Relaxed surfaces of ZrCoBi (F-43m)

Miller indices refer to the conventional cell with roughly a = 6.2 Å. A slab's termination, or an adsorbate's site, needn't be the most stable one. Unless it was free, the lattice is the bulk crystal's, which may come from another functional.

A (100) slab (10 Bi, 10 Co and 10 Zr atoms), relaxed in r2SCAN:
30
Lattice="6.1841 0 0 0 6.1841 0 0 0 30.4602" pbc="T T F"
Co 1.546 4.638 7.89
Bi 3.252 0.16 8.858
Bi 6.024 2.932 8.858
Zr 2.942 3.242 9.18
Zr 0.15 6.034 9.18
Co 1.546 1.546 10.614
Co 4.638 4.638 10.614
Zr 0.016 3.108 12.08
Zr 3.076 6.168 12.08
Bi 6.171 0.013 12.18
Bi 3.105 3.079 12.18
Co 4.638 1.546 13.682
Co 1.546 4.638 13.678
Zr 0.003 0 15.23
Bi 3.095 0 15.23
Zr 3.089 3.092 15.23
Bi 6.181 3.092 15.23
Co 1.546 1.546 16.782
Co 4.638 4.638 16.778
Bi 3.105 3.105 18.28
Bi 6.171 6.171 18.28
Zr 3.076 0.016 18.381
Zr 0.016 3.076 18.381
Co 4.638 1.546 19.846
Co 1.546 4.638 19.846
Zr 0.15 0.15 21.28
Zr 2.942 2.942 21.28
Bi 6.024 3.252 21.602
Bi 3.252 6.024 21.602
Co 1.546 1.546 22.57

A (100) slab (5 Bi, 5 Co and 5 Zr atoms), relaxed in r2SCAN with the first 6 atoms held:
15
Lattice="4.3728 0 0 0 4.3728 0 0 0 28.9141" pbc="T T F"
Zr 0 0 12.138
Bi 2.186 2.186 12.138
Co 0 2.186 13.684
Bi 0 0 15.23
Zr 2.186 2.186 15.23
Co 2.186 0 16.776
Co 0 2.186 7.742
Bi 0 0 8.998
Zr 2.186 2.186 9.08
Co 2.186 0 10.625
Bi 2.186 2.186 18.264
Zr 0 0 18.363
Co 0 2.186 19.856
Zr 2.186 2.186 21.251
Bi 0 0 21.597

A (110) slab (7 Bi, 7 Co and 7 Zr atoms), relaxed in r2SCAN:
21
Lattice="4.3728 0 0 0 6.1841 0 0 0 28.1184" pbc="T T F"
Bi 0 3.21 7.248
Zr 0 0.091 7.675
Co 2.186 1.549 7.712
Zr 2.186 3.011 9.604
Co 0 4.67 9.645
Bi 2.186 6.105 9.762
Bi 0 3.085 11.844
Co 2.186 1.516 11.892
Zr 0 6.182 11.897
Zr 2.186 3.058 14.059
Co 0 4.617 14.059
Bi 2.186 6.148 14.059
Co 2.186 1.516 16.227
Zr 0 6.182 16.222
Bi 0 3.085 16.274
Bi 2.186 6.105 18.356
Zr 2.186 3.011 18.514
Co 0 4.67 18.473
Zr 0 0.091 20.444
Co 2.186 1.549 20.406
Bi 0 3.21 20.87

A (111) slab (4 Bi, 4 Co and 4 Zr atoms), relaxed in r2SCAN with the first 6 atoms held:
12
Lattice="4.3728 0 0 -2.1864 3.787 0 0 0 27.4963" pbc="T T F"
Bi 2.186 1.262 11.07
Co 0 0 11.963
Zr 0 2.525 12.856
Bi 0 0 14.641
Co 0 2.525 15.533
Zr 2.186 1.262 16.426
Bi 0 2.525 7.547
Co 2.186 1.262 8.402
Zr 0 0 9.264
Bi 0 2.525 18.225
Co 2.186 1.262 19.13
Zr 0 0 19.933

A (331) slab (10 Bi, 10 Co and 10 Zr atoms), relaxed in r2SCAN with the first 12 atoms held:
30
Lattice="4.3728 0 0 2.1864 9.5303 0 0 0 28.4779" pbc="T T F"
Bi 4.373 4.013 11.756
Co 2.186 2.508 12.111
Zr 4.373 1.003 12.466
Bi 2.186 7.524 13.175
Co 4.373 6.019 13.53
Zr 2.186 4.514 13.884
Bi 2.186 1.505 14.594
Co 0 0 14.948
Zr 4.373 8.026 15.303
Bi 4.373 5.016 16.012
Co 2.186 3.511 16.367
Zr 4.373 2.006 16.722
Bi 4.373 2.919 7.504
Co 2.187 1.521 8.034
Zr 2.186 9.502 8.358
Bi 2.186 6.505 8.713
Co 4.373 4.976 9.261
Zr 2.186 3.516 9.604
Bi 2.186 0.483 10.408
Co 2.186 8.541 10.645
Zr 4.373 6.975 10.97
Bi 2.186 8.504 17.454
Co 4.373 7.056 17.843
Zr 2.186 5.475 18.212
Bi 2.186 2.411 18.782
Co 4.373 0.999 19.206
Zr 4.373 8.99 19.577
Co 2.186 4.386 20.43
Bi 4.373 6.077 20.492
Zr 4.373 2.999 20.772

A (210) slab (20 Bi, 20 Co and 20 Zr atoms), relaxed in r2SCAN:
60
Lattice="6.1841 0 0 0 13.828 0 0 0 28.828" pbc="T T F"
Co 4.544 1.835 7.783
Bi 2.811 13.656 7.925
Bi 6.038 6.89 8.02
Zr 5.946 0.101 8.444
Zr 2.999 6.993 8.44
Co 1.628 5.042 9.032
Co 4.599 11.821 9.079
Bi 0.089 2.926 9.425
Bi 3.037 9.755 9.44
Zr 3.174 2.634 9.598
Zr 6.152 9.621 9.624
Co 1.511 0.71 10.282
Co 4.612 7.642 10.279
Zr 0.115 5.583 10.916
Zr 3.177 12.484 10.91
Bi 3.215 5.486 11.02
Bi 0.084 12.411 11.019
Co 4.697 3.427 11.639
Co 1.543 10.328 11.629
Zr 0.016 1.406 12.285
Zr 3.106 8.315 12.317
Bi 3.11 1.38 12.355
Bi 0.019 8.292 12.361
Co 1.599 6.236 13.029
Co 4.666 13.14 13.042
Bi 0.049 4.149 13.71
Zr 3.138 4.143 13.734
Zr 0.02 11.06 13.74
Bi 3.115 11.056 13.716
Co 1.581 2.078 14.415
Co 4.673 8.984 14.413
Bi 0.023 0.006 15.112
Zr 3.112 0.002 15.088
Zr 0.045 6.919 15.094
Bi 3.141 6.913 15.118
Co 4.692 4.827 15.799
Co 1.574 11.75 15.786
Zr 0.014 2.747 16.511
Bi 3.111 2.77 16.467
Bi 0.018 9.682 16.473
Zr 3.108 9.656 16.543
Co 4.635 0.735 17.199
Co 1.605 7.635 17.189
Bi 0.123 5.576 17.808
Bi 3.176 12.479 17.809
Zr 3.207 5.479 17.912
Zr 0.085 12.406 17.918
Co 1.52 3.42 18.549
Co 4.603 10.353 18.546
Zr 3.06 1.441 19.204
Zr 0.081 8.429 19.229
Bi 6.129 1.307 19.388
Bi 3.181 8.137 19.403
Co 1.507 13.069 19.749
Co 4.72 6.021 19.796
Zr 6.091 4.069 20.388
Zr 2.854 10.961 20.384
Bi 2.946 4.172 20.808
Bi 5.904 11.234 20.903
Co 1.452 9.228 21.045
